Relaxed structures: P-3m1 PtSe2(0001) on I4/mmm La2BiO2(101)

13 cells of PtSe2(0001) on 5 of La2BiO2(101), with [4-510] along [1-3-1]; the film is strained by −1.6% and −3.3% in the plane and +4.0% along its normal. The learned potential PET-MAD placed the film on the substrate, for up to three pairs of terminations. DFT then relaxed up to 6 Å on each side of the interface, with the rest of the substrate held and the rest of the film rigid, and the same atoms of each slab alone.

The interface (15 Bi, 30 La, 30 O, 39 Pt and 78 Se atoms), relaxed in r2SCAN+rVV10:
192
Lattice="-6.0867 -7.3502 0 14.2023 -7.3502 0 0 0 40.32" pbc="T T F"
Bi 4.054 -11.684 7.211
Bi 8.112 -11.684 7.211
Bi -2.033 -4.334 7.211
Bi 2.025 -4.334 7.211
Bi 6.083 -4.334 7.211
O -2.028 -8.105 7.33
O 2.03 -8.105 7.33
O 6.088 -8.105 7.33
O 10.146 -8.105 7.33
O 0.001 -0.755 7.33
La -4.057 -7.08 7.513
La 0.001 -7.08 7.513
La 4.059 -7.08 7.513
La 8.117 -7.08 7.513
La 12.175 -7.08 7.513
La 2.029 -9.683 9.009
La 6.087 -9.683 9.009
La 10.145 -9.683 9.009
La 0 -2.332 9.009
La 4.058 -2.332 9.009
O 0.001 -8.489 9.366
O 4.059 -8.489 9.366
O 8.116 -8.489 9.366
O 12.174 -8.489 9.366
O 2.03 -1.139 9.366
Bi 4.059 -12.476 10.121
Bi 8.117 -12.476 10.121
Bi -2.028 -5.125 10.121
Bi 2.03 -5.125 10.121
Bi 6.088 -5.125 10.121
O -2.027 -9.055 11.35
O 2.03 -9.055 11.35
O 6.088 -9.055 11.35
O 10.146 -9.055 11.35
O 0.002 -1.705 11.35
La -4.058 -7.897 11.622
La 0 -7.897 11.622
La 4.058 -7.897 11.622
La 8.116 -7.897 11.622
La 12.173 -7.897 11.622
La 2.029 -10.83 12.868
La 6.083 -10.816 12.889
La 10.143 -10.805 12.901
La 0.004 -3.468 12.877
La 4.062 -3.481 12.862
O -0.002 -9.681 13.252
O 4.052 -9.675 13.251
O 8.115 -9.662 13.256
O 12.181 -9.667 13.256
O 2.035 -2.328 13.254
Bi 1.97 -6.307 14.31
Bi 6.053 -6.287 14.265
Bi 10.2 -6.257 14.301
Bi 8.184 -13.603 14.372
Bi -2.068 -6.282 14.375
O 2.03 -10.219 15.173
O 6.075 -10.158 15.182
O 10.134 -10.119 15.198
O 4.073 -2.875 15.175
O 0.01 -2.818 15.183
La 0.01 -9.139 15.532
La 4.04 -9.09 15.518
La 8.093 -9.011 15.5
La 12.185 -9.018 15.507
La 2.058 -1.755 15.53
La 4.066 -4.641 16.714
La -0.035 -4.534 16.734
La 6.097 -11.851 16.824
La 10.111 -11.774 16.839
La 8.144 -4.621 16.759
O 2.054 -3.589 16.917
O 6.096 -3.634 16.934
O -2.017 -3.427 16.948
O 4.039 -10.891 16.959
O 8.088 -10.758 16.976
Se 5.694 -9.659 19.196
Se 6.879 -6.371 19.207
Se 10.501 -5.899 19.202
Se 8.082 -12.75 19.317
Se 2.021 -10.194 19.334
Se 9.362 -9.173 19.26
Se 3.292 -6.862 19.314
Se 12.924 -8.668 19.427
Se -3.816 -8.088 19.508
Se -0.272 -7.456 19.461
Se -2.508 -4.794 19.543
Se 4.489 -3.443 19.539
Se 0.952 -4.095 19.65
Pt 6.054 -11.815 20.559
Pt 3.736 -8.981 20.634
Pt 7.325 -8.428 20.583
Pt 8.541 -5.013 20.589
Pt 9.645 -11.27 20.707
Pt 10.905 -7.87 20.691
Pt 4.957 -5.584 20.727
Pt 0.131 -9.551 20.814
Pt -5.808 -7.328 20.832
Pt -2.214 -6.776 20.932
Pt 1.374 -6.18 20.878
Pt -0.989 -3.348 20.935
Pt 2.605 -2.778 20.961
Se 4.122 -11.061 21.916
Se 7.647 -10.468 21.936
Se 5.387 -7.698 21.978
Se 8.908 -7.084 21.955
Se 12.469 -6.483 22.046
Se 11.183 -9.881 22.118
Se 1.834 -8.284 22.112
Se 6.641 -4.32 22.055
Se -4.228 -5.951 22.183
Se 3.04 -4.905 22.225
Se -1.801 -8.831 22.262
Se -0.593 -5.447 22.288
Se 0.616 -1.977 22.275
Se 8.066 -12.549 24.94
Se 2.136 -10.287 24.94
Se 5.725 -9.722 24.94
Se 9.315 -9.157 24.94
Se 12.905 -8.591 24.94
Se -3.795 -8.026 24.94
Se -0.205 -7.46 24.94
Se 3.384 -6.895 24.94
Se 6.974 -6.33 24.94
Se 10.563 -5.764 24.94
Se -2.546 -4.633 24.94
Se 1.043 -4.068 24.94
Se 4.633 -3.503 24.94
Pt 6.101 -11.792 26.3
Pt 9.691 -11.227 26.3
Pt 0.171 -9.531 26.3
Pt 3.76 -8.965 26.3
Pt 7.35 -8.4 26.3
Pt 10.94 -7.834 26.3
Pt -5.76 -7.269 26.3
Pt -2.17 -6.704 26.3
Pt 1.419 -6.138 26.3
Pt 5.009 -5.573 26.3
Pt 8.598 -5.008 26.3
Pt -0.922 -3.311 26.3
Pt 2.668 -2.746 26.3
Se 4.135 -11.035 27.658
Se 7.724 -10.469 27.658
Se 11.314 -9.904 27.658
Se -1.796 -8.773 27.658
Se 1.794 -8.208 27.658
Se 5.383 -7.642 27.658
Se 8.973 -7.077 27.658
Se 12.563 -6.512 27.658
Se -4.137 -5.946 27.658
Se -0.547 -5.381 27.658
Se 3.042 -4.815 27.658
Se 6.632 -4.25 27.658
Se 0.701 -1.988 27.658
Se 8.123 -12.522 30.438
Se 2.192 -10.26 30.438
Se 5.782 -9.695 30.438
Se 9.371 -9.13 30.438
Se 12.961 -8.564 30.438
Se -3.739 -7.999 30.438
Se -0.149 -7.433 30.438
Se 3.441 -6.868 30.438
Se 7.03 -6.302 30.438
Se 10.62 -5.737 30.438
Se -2.49 -4.606 30.438
Se 1.1 -4.041 30.438
Se 4.689 -3.475 30.438
Pt 6.159 -11.763 31.778
Pt 9.749 -11.198 31.778
Pt 0.229 -9.502 31.778
Pt 3.818 -8.936 31.778
Pt 7.408 -8.371 31.778
Pt 10.997 -7.806 31.778
Pt -5.702 -7.24 31.778
Pt -2.112 -6.675 31.778
Pt 1.477 -6.109 31.778
Pt 5.067 -5.544 31.778
Pt 8.656 -4.979 31.778
Pt -0.864 -3.282 31.778
Pt 2.726 -2.717 31.778
Se 6.535 -13.833 33.14
Se 4.194 -11.006 33.14
Se 7.784 -10.44 33.14
Se 11.373 -9.875 33.14
Se -1.737 -8.744 33.14
Se 1.853 -8.179 33.14
Se 5.443 -7.613 33.14
Se 9.032 -7.048 33.14
Se -4.078 -5.917 33.14
Se -0.488 -5.352 33.14
Se 3.101 -4.786 33.14
Se 6.691 -4.221 33.14
Se 0.76 -1.959 33.14

The strained slab of P-3m1 PtSe2(0001) alone (39 Pt and 78 Se atoms), relaxed in r2SCAN+rVV10:
117
Lattice="-6.0867 -7.3502 0 14.2023 -7.3502 0 0 0 26.88" pbc="T T F"
Se 8.009 -12.57 6.571
Se 2.078 -10.309 6.571
Se 5.668 -9.744 6.571
Se 9.257 -9.178 6.571
Se 12.847 -8.613 6.571
Se -3.853 -8.048 6.571
Se -0.263 -7.483 6.571
Se 3.327 -6.917 6.571
Se 6.916 -6.351 6.571
Se 10.505 -5.786 6.571
Se -2.604 -4.655 6.571
Se 0.985 -4.09 6.571
Se 4.575 -3.525 6.571
Pt 6.044 -11.812 7.929
Pt 9.634 -11.247 7.929
Pt 0.114 -9.551 7.929
Pt 3.703 -8.985 7.929
Pt 7.293 -8.419 7.929
Pt 10.882 -7.854 7.929
Pt -5.817 -7.289 7.928
Pt -2.228 -6.723 7.928
Pt 1.362 -6.158 7.929
Pt 4.952 -5.593 7.929
Pt 8.541 -5.027 7.929
Pt -0.979 -3.331 7.929
Pt 2.611 -2.766 7.929
Se 4.08 -11.054 9.267
Se 7.669 -10.488 9.267
Se 11.259 -9.923 9.267
Se -1.851 -8.792 9.267
Se 1.739 -8.227 9.267
Se 5.328 -7.661 9.267
Se 8.918 -7.096 9.267
Se 12.507 -6.53 9.267
Se -4.192 -5.965 9.267
Se -0.602 -5.399 9.267
Se 2.987 -4.835 9.267
Se 6.577 -4.269 9.268
Se 0.646 -2.007 9.267
Se 8.067 -12.543 12.083
Se 2.136 -10.281 12.083
Se 5.726 -9.716 12.083
Se 9.316 -9.151 12.083
Se 12.905 -8.585 12.083
Se -3.794 -8.02 12.083
Se -0.205 -7.454 12.083
Se 3.385 -6.889 12.083
Se 6.975 -6.324 12.083
Se 10.564 -5.758 12.083
Se -2.546 -4.627 12.083
Se 1.044 -4.062 12.083
Se 4.633 -3.497 12.083
Pt 6.102 -11.786 13.442
Pt 9.692 -11.221 13.442
Pt 0.172 -9.525 13.442
Pt 3.761 -8.959 13.442
Pt 7.351 -8.394 13.442
Pt 10.94 -7.828 13.442
Pt -5.759 -7.263 13.442
Pt -2.17 -6.698 13.442
Pt 1.42 -6.132 13.442
Pt 5.01 -5.567 13.442
Pt 8.599 -5.002 13.442
Pt -0.921 -3.305 13.442
Pt 2.669 -2.74 13.442
Se 4.136 -11.029 14.801
Se 7.725 -10.463 14.801
Se 11.315 -9.898 14.801
Se -1.795 -8.767 14.801
Se 1.794 -8.202 14.801
Se 5.384 -7.636 14.801
Se 8.974 -7.071 14.801
Se 12.563 -6.506 14.801
Se -4.136 -5.94 14.801
Se -0.547 -5.375 14.801
Se 3.043 -4.809 14.801
Se 6.633 -4.244 14.801
Se 0.702 -1.982 14.801
Se 8.123 -12.516 17.581
Se 2.193 -10.254 17.581
Se 5.782 -9.689 17.581
Se 9.372 -9.123 17.581
Se 12.961 -8.558 17.581
Se -3.738 -7.993 17.581
Se -0.148 -7.427 17.581
Se 3.441 -6.862 17.581
Se 7.031 -6.296 17.581
Se 10.62 -5.731 17.581
Se -2.489 -4.6 17.581
Se 1.1 -4.035 17.581
Se 4.69 -3.47 17.581
Pt 6.16 -11.757 18.921
Pt 9.75 -11.192 18.921
Pt 0.229 -9.496 18.921
Pt 3.819 -8.93 18.921
Pt 7.409 -8.365 18.921
Pt 10.998 -7.8 18.921
Pt -5.701 -7.234 18.921
Pt -2.112 -6.669 18.921
Pt 1.478 -6.103 18.921
Pt 5.067 -5.538 18.921
Pt 8.657 -4.973 18.921
Pt -0.863 -3.276 18.921
Pt 2.727 -2.711 18.921
Se 6.536 -13.827 20.283
Se 4.195 -11 20.283
Se 7.784 -10.434 20.283
Se 11.374 -9.869 20.283
Se -1.736 -8.738 20.283
Se 1.854 -8.173 20.283
Se 5.443 -7.607 20.283
Se 9.033 -7.042 20.283
Se -4.077 -5.911 20.283
Se -0.488 -5.346 20.283
Se 3.102 -4.78 20.283
Se 6.692 -4.215 20.283
Se 0.761 -1.953 20.283

The interface (15 Bi, 30 La, 30 O, 39 Pt and 78 Se atoms), relaxed in r2SCAN+rVV10:
192
Lattice="-6.0867 -7.3502 0 14.2023 -7.3502 0 0 0 40.32" pbc="T T F"
O -2.03 -7.838 6.889
O 2.028 -7.838 6.889
O 6.086 -7.838 6.889
O 10.143 -7.838 6.889
O -0.001 -0.488 6.889
La -4.06 -6.81 7.307
La -0.002 -6.81 7.307
La 4.056 -6.81 7.307
La 8.114 -6.81 7.307
La 12.172 -6.81 7.307
La 2.028 -9.57 8.57
La 6.085 -9.57 8.57
La 10.143 -9.57 8.57
La -0.001 -2.219 8.57
La 4.057 -2.219 8.57
O -0.002 -8.414 8.847
O 4.055 -8.414 8.847
O 8.113 -8.414 8.847
O 12.171 -8.414 8.847
O 2.027 -1.064 8.847
Bi 4.056 -12.284 9.416
Bi 8.113 -12.284 9.416
Bi -2.031 -4.934 9.416
Bi 2.027 -4.934 9.416
Bi 6.084 -4.934 9.416
O -2.029 -8.978 10.789
O 2.029 -8.978 10.789
O 6.086 -8.978 10.789
O 10.144 -8.978 10.789
O 0 -1.628 10.789
La -4.059 -7.819 11.219
La -0.001 -7.819 11.219
La 4.057 -7.819 11.219
La 8.114 -7.819 11.219
La 12.172 -7.819 11.219
La 6.06 -10.813 12.417
La -0.017 -3.451 12.439
La 10.165 -10.774 12.481
La 4.078 -3.457 12.467
La 2.025 -10.745 12.564
O 8.112 -9.66 12.628
O 2.028 -2.305 12.647
O -0.012 -9.588 12.715
O 4.056 -9.592 12.696
O 12.18 -9.582 12.701
Bi 6.139 -6.113 13.602
Bi 8.209 -13.462 13.701
Bi -2.083 -6.123 13.733
Bi 1.967 -6.116 13.666
Bi 10.112 -6.116 13.668
O 6.057 -10.155 14.642
O 10.17 -10.05 14.728
O -0.034 -2.798 14.686
O 4.076 -2.823 14.735
O 2.03 -10.037 14.809
La 8.075 -8.91 14.885
La 2.026 -1.663 14.948
La -0.037 -8.83 15.015
La 4.092 -8.798 14.977
La 12.198 -8.807 14.991
Bi 6.422 -6.562 16.574
Bi 8.437 -14.063 16.712
La 6.062 -11.392 16.651
O 8.022 -10.296 16.684
Bi 2.051 -6.755 16.695
Bi -2.423 -6.698 16.717
Bi 9.745 -6.636 16.674
La -0.037 -4.043 16.725
O 2.003 -3.089 16.741
O 4.184 -10.178 16.786
O -1.98 -2.871 16.753
La 10.12 -11.084 16.886
O -0.063 -10.155 16.866
La 4.076 -3.955 16.886
La 2.053 -10.89 17.142
Se -1.951 -9.373 19.702
Se 1.704 -8.793 19.688
Se 5.292 -8.243 19.742
Se -0.687 -5.935 19.701
Se 2.934 -5.383 19.731
Se 4.058 -11.67 19.779
Se 7.598 -11.11 19.814
Se 11.157 -10.502 19.844
Se 8.855 -7.687 19.797
Se 12.433 -7.099 19.778
Se -4.28 -6.528 19.773
Se 6.522 -4.854 19.759
Se 0.526 -2.578 19.753
Pt -0.288 -8.047 21.038
Pt 2.058 -10.855 21.123
Pt 3.316 -7.475 21.084
Pt 6.885 -6.915 21.142
Pt 0.948 -4.642 21.106
Pt 4.548 -4.065 21.126
Pt 2.197 -1.27 21.101
Pt 7.966 -13.152 21.181
Pt 5.641 -10.296 21.162
Pt 9.215 -9.747 21.197
Pt 10.471 -6.362 21.171
Pt -2.638 -5.226 21.15
Pt -1.393 -1.822 21.158
Se 0.096 -10.071 22.44
Se -2.234 -7.316 22.426
Se 1.322 -6.729 22.41
Se 5.999 -12.376 22.521
Se 9.601 -11.838 22.532
Se 3.671 -9.515 22.459
Se 7.245 -8.958 22.508
Se 10.851 -8.412 22.523
Se 4.902 -6.146 22.462
Se 8.494 -5.571 22.496
Se -0.996 -3.914 22.489
Se 2.582 -3.33 22.459
Se 0.252 -0.525 22.49
Se 4.058 -11.606 25.319
Se 7.648 -11.04 25.319
Se 11.237 -10.475 25.319
Se -1.873 -9.344 25.319
Se 1.717 -8.779 25.319
Se 5.307 -8.213 25.319
Se 8.896 -7.648 25.319
Se 12.486 -7.083 25.319
Se -4.214 -6.517 25.319
Se -0.624 -5.952 25.319
Se 2.966 -5.386 25.319
Se 6.555 -4.821 25.319
Se 0.624 -2.559 25.319
Pt 8.024 -13.11 26.679
Pt 2.093 -10.849 26.679
Pt 5.683 -10.283 26.679
Pt 9.272 -9.718 26.679
Pt -0.248 -8.022 26.679
Pt 3.342 -7.456 26.679
Pt 6.931 -6.891 26.679
Pt 10.521 -6.326 26.679
Pt -2.589 -5.195 26.679
Pt 1.001 -4.629 26.679
Pt 4.59 -4.064 26.679
Pt -1.34 -1.802 26.679
Pt 2.249 -1.237 26.679
Se 6.057 -12.353 28.037
Se 9.647 -11.788 28.037
Se 0.126 -10.091 28.037
Se 3.716 -9.526 28.037
Se 7.306 -8.961 28.037
Se 10.895 -8.395 28.037
Se -2.215 -7.264 28.037
Se 1.375 -6.699 28.037
Se 4.965 -6.134 28.037
Se 8.554 -5.568 28.037
Se -0.966 -3.872 28.037
Se 2.624 -3.307 28.037
Se 0.283 -0.48 28.037
Se 4.114 -11.578 30.817
Se 7.704 -11.013 30.817
Se 11.293 -10.448 30.817
Se -1.816 -9.317 30.817
Se 1.773 -8.751 30.817
Se 5.363 -8.186 30.817
Se 8.952 -7.621 30.817
Se 12.542 -7.055 30.817
Se -4.157 -6.49 30.817
Se -0.568 -5.924 30.817
Se 3.022 -5.359 30.817
Se 6.611 -4.794 30.817
Se 0.681 -2.532 30.817
Pt 8.082 -13.082 32.157
Pt 2.151 -10.82 32.157
Pt 5.741 -10.255 32.157
Pt 9.33 -9.689 32.157
Pt -0.19 -7.993 32.157
Pt 3.4 -7.428 32.157
Pt 6.989 -6.862 32.157
Pt 10.579 -6.297 32.157
Pt -2.531 -5.166 32.157
Pt 1.058 -4.601 32.157
Pt 4.648 -4.035 32.157
Pt -1.283 -1.774 32.157
Pt 2.307 -1.208 32.157
Se 6.116 -12.324 33.519
Se 9.706 -11.758 33.519
Se 0.186 -10.062 33.519
Se 3.775 -9.497 33.519
Se 7.365 -8.931 33.519
Se 10.954 -8.366 33.519
Se -2.155 -7.235 33.519
Se 1.434 -6.67 33.519
Se 5.024 -6.104 33.519
Se 8.613 -5.539 33.519
Se -0.907 -3.843 33.519
Se 2.683 -3.277 33.519
Se 0.342 -0.451 33.519
